Relaxed crystal structures

BaVF6 (P-1), relaxed in r2SCAN+U:
{"group": "P-1", "cell": {"a": 4.8, "b": 4.819, "c": 4.965, "alpha": 97.98, "beta": 98.12, "gamma": 98.08}, "sites": [["Ba", "1a", 0, 0, 0], ["V", "1h", 0.5, 0.5, 0.5], ["F", "2i", 0.1991, 0.2696, 0.5763], ["F", "2i", 0.2604, 0.5737, 0.1971], ["F", "2i", 0.4234, 0.8065, 0.7354]]}

Cs2VF5 (P4/mmm), relaxed in r2SCAN+U:
{"group": "P4/mmm", "cell": {"a": 6.552, "c": 4.069}, "sites": [["Cs", "2e", 0, 0.5, 0.5], ["V", "1a", 0, 0, 0], ["F", "1b", 0, 0, 0.5], ["F", "4j", 0.2066, 0.2066, 0]]}

Cs2VF5 (Pnma), relaxed in r2SCAN+U:
{"group": "Pnma", "cell": {"a": 7.863, "b": 6.023, "c": 12.637}, "sites": [["Cs", "4c", 0.6478, 0.25, 0.0819], ["Cs", "4c", 0.9884, 0.25, 0.7743], ["V", "4c", 0.1508, 0.25, 0.0616], ["F", "4a", 0, 0, 0], ["F", "4c", 0.0042, 0.25, 0.1806], ["F", "4c", 0.2729, 0.25, 0.929], ["F", "8d", 0.2945, 0.022, 0.1178]]}

Cs2VF5 (P4/mmm), relaxed in r2SCANh:
{"group": "P4/mmm", "cell": {"a": 6.553, "c": 4.045}, "sites": [["Cs", "2e", 0, 0.5, 0.5], ["V", "1a", 0, 0, 0], ["F", "1b", 0, 0, 0.5], ["F", "4j", 0.2058, 0.2058, 0]]}

Cs2VF5 (Pnma), relaxed in r2SCANh:
{"group": "Pnma", "cell": {"a": 7.85, "b": 6.003, "c": 12.622}, "sites": [["Cs", "4c", 0.647, 0.25, 0.082], ["Cs", "4c", 0.989, 0.25, 0.7739], ["V", "4c", 0.15, 0.25, 0.0614], ["F", "4a", 0, 0, 0], ["F", "4c", 0.0036, 0.25, 0.18], ["F", "4c", 0.272, 0.25, 0.9292], ["F", "8d", 0.2936, 0.0226, 0.1176]]}

InVF4 (C2/c), relaxed in r2SCAN+U:
{"group": "C2/c", "cell": {"a": 13.287, "b": 5.118, "c": 5.466, "beta": 107.52}, "sites": [["In", "4e", 0, 0.2329, 0.25], ["V", "4c", 0.25, 0.25, 0], ["F", "8f", 0.1106, 0.3847, 0.9284], ["F", "8f", 0.2089, 0.0555, 0.6817]]}
